Relaxed surfaces of SrBi2O6 (P-31m)

Miller indices refer to the conventional cell with roughly a = 5.5 Å, c = 5.3 Å. A slab's termination, or an adsorbate's site, needn't be the most stable one. Unless it was free, the lattice is the bulk crystal's, which may come from another functional.

A (10-13) slab (14 Bi, 42 O and 7 Sr atoms), relaxed in r2SCAN:
63
Lattice="5.5711 0 0 2.7855 15.4378 0 0 0 27.0743" pbc="T T F"
O 2.713 2.063 8.036
O 1.967 9.42 8.138
Bi 5.588 13.665 8.141
Bi 2.742 11.401 8.471
O 2.244 0.957 8.565
O 4.355 7.507 8.786
Sr 2.809 4.421 8.942
O 3.818 13.55 9.119
O 6.287 15.373 9.132
O 1.664 6.545 9.358
O 6.536 12.179 9.35
Bi 2.704 8.399 9.735
O 4.878 4.896 10.046
O 3.484 10.405 10.16
Sr 0.123 0.081 10.33
Bi 5.481 6.932 10.437
O 1.749 3.339 10.786
O 6.517 8.703 10.914
O 4.535 2.226 11.198
O 3.721 7.556 11.433
Sr 5.541 10.989 11.524
O 2.027 0.606 11.81
Bi 5.578 3.96 11.806
O 6.222 5.908 12.18
O 7.308 14.369 12.23
Bi 2.801 2.457 12.4
O 4.536 13.195 12.557
O 3.81 4.213 12.924
O 7.607 11.481 13.076
Bi 5.571 14.865 13.35
O 1.037 3.036 13.407
Sr 2.786 6.391 13.537
O 4.534 9.746 13.667
Bi 2.786 13.355 13.725
O 3.535 1.301 13.998
O 1.762 8.568 14.15
O 3.82 15.025 14.517
Bi 2.77 10.324 14.674
O 6.62 13.85 14.844
O 4.92 6.873 14.894
Bi 5.564 8.822 15.269
O 3.544 12.176 15.264
Sr 5.601 1.793 15.55
O 1.85 5.226 15.641
O 6.607 10.556 15.876
O 4.625 4.079 16.16
O 3.822 9.443 16.289
Bi 5.661 5.85 16.637
Sr 5.448 12.701 16.744
O 2.087 2.377 16.914
O 6.264 7.886 17.028
Bi 2.867 4.383 17.339
O 4.607 0.603 17.724
O 3.907 6.236 17.717
O 7.641 12.847 17.943
O 4.538 14.669 17.955
Sr 2.762 8.361 18.133
O 1.216 5.275 18.289
O 3.327 11.825 18.51
Bi 2.829 1.38 18.603
O 3.604 3.361 18.936
Bi 2.768 14.555 18.933
O 2.858 10.719 19.038

A (11-23) slab (14 Bi, 42 O and 7 Sr atoms), relaxed in r2SCAN with the first 25 atoms held:
63
Lattice="9.6494 0 0 4.8247 9.9328 0 0 0 25.9401" pbc="T T F"
O 7.861 7.636 11.133
O 11.437 7.636 11.133
O 4.825 7.374 11.302
Sr 0 0 11.464
O 9.649 2.559 11.627
O 3.037 2.297 11.795
O 6.613 2.297 11.795
Bi 8.041 3.795 12.217
Bi 11.258 3.795 12.217
O 3.037 5.293 12.639
O 6.613 5.293 12.639
O 9.649 5.031 12.807
Sr 9.649 7.589 12.97
O 4.825 0.215 13.133
O 6.613 9.886 13.301
O 12.686 9.886 13.301
Bi 3.216 1.451 13.723
Bi 6.433 1.451 13.723
O 1.788 2.949 14.145
O 7.861 2.949 14.145
O 4.825 2.687 14.313
Sr 4.825 5.246 14.476
O 4.825 7.804 14.638
O 7.861 7.542 14.807
O 11.437 7.542 14.807
Bi 8.888 1.025 7.669
O 10.667 2.522 7.678
O 7.808 2.648 8.171
Sr 9.483 4.585 8.647
O 9.671 7.32 8.562
O 1.67 1.965 8.826
O 6.817 6.739 8.768
O 12.595 6.901 8.751
Bi 7.991 8.506 9.141
O 0.885 0.8 9.157
Bi 11.323 8.465 9.263
O 5.123 0.025 9.375
O 12.873 9.844 9.367
Sr 5.766 2.491 9.571
O 4.83 4.859 10.118
O 7.724 4.492 10.293
O 11.357 4.68 10.301
Bi 3.225 6.096 10.687
Bi 6.425 6.144 10.693
Bi 12.873 9.034 15.247
Bi 6.425 9.083 15.253
O 3.117 0.566 15.639
O 6.75 0.753 15.647
O 9.645 0.387 15.822
Sr 8.708 2.755 16.369
O 9.351 5.221 16.565
O 6.426 5.335 16.573
Bi 7.976 6.714 16.677
O 3.94 4.446 16.783
Bi 11.308 6.673 16.799
O 3.155 3.281 17.114
O 6.704 8.278 17.189
O 12.482 8.439 17.172
Sr 4.991 0.661 17.293
O 9.628 7.859 17.378
O 6.666 2.598 17.769
O 3.807 2.724 18.262
Bi 5.587 4.22 18.271

A (0001) slab with NH3 added as an adsorbate (16 Bi, 3 H, 1 N, 48 O and 8 Sr atoms), relaxed in r2SCAN with the first 22 atoms held:
76
Lattice="5.5711 9.6494 0 -5.5711 9.6494 0 0 0 26.1384" pbc="T T F"
Sr 0.095 9.451 6.987
Sr 0.095 19.099 6.986
O 1.47 7.003 7.817
O 1.469 16.655 7.817
O -0.681 4.784 7.937
O -3.351 9.686 7.912
O 2.222 9.684 7.91
O -3.786 12.553 7.876
O 1.785 12.553 7.876
O -0.68 14.434 7.938
O -0.935 1.697 7.977
O -1.206 7.784 7.953
O 4.366 7.786 7.956
O -0.937 11.351 7.975
Bi 0.1 3.229 9.056
Bi -0.079 6.392 9.098
Bi -2.714 11.287 9.128
Bi 2.857 11.286 9.128
Bi 0.1 12.879 9.057
Bi -0.078 16.043 9.1
Bi -2.884 8.023 9.184
Bi 2.687 8.021 9.184
O 0.797 4.856 10.247
O 0.808 14.506 10.246
O -1.635 3.011 10.279
O 3.726 6.547 10.27
O -1.842 6.551 10.27
O 0.896 7.904 10.288
O -2.082 9.626 10.296
O 3.489 9.623 10.296
O -4.471 11.466 10.296
O 1.097 11.461 10.298
O -1.639 12.666 10.278
O 0.898 17.557 10.293
Sr -0.019 0.105 11.833
Sr -0.019 9.708 11.831
Sr -2.789 14.391 11.802
Sr 2.816 14.394 11.803
O -0.657 4.83 13.324
O 1.826 6.656 13.267
O -1.041 7.87 13.316
O -3.803 12.62 13.343
O -0.983 17.58 13.338
O -3.612 9.585 13.399
O 2.015 9.741 13.35
O -1.076 11.385 13.398
O 4.494 11.49 13.385
O 1.744 12.755 13.418
O -0.754 14.451 13.356
O 1.8 16.155 13.365
Bi 0.072 6.472 14.43
Bi 0.03 3.221 14.521
Bi -2.772 8.009 14.532
Bi 2.794 8.134 14.47
Bi -0.055 12.814 14.53
Bi -0.012 16.092 14.458
Bi -2.846 11.174 14.591
Bi 2.771 11.297 14.602
O -1.642 6.584 15.646
O 3.826 6.687 15.622
O -1.725 3.143 15.699
O 0.742 4.865 15.66
O 1.121 7.761 15.675
O -2.127 9.588 15.706
O 3.472 9.68 15.686
O -1.78 12.617 15.714
O 1.071 1.953 15.791
O 1.145 11.718 15.844
O 0.366 14.462 15.801
O 1.229 17.098 15.816
Sr 2.571 14.58 16.589
Sr -2.735 14.53 16.767
H 1.714 7.446 17.556
H 3.167 7.654 18.202
N 2.338 7.07 18.281
H 1.915 7.297 19.173
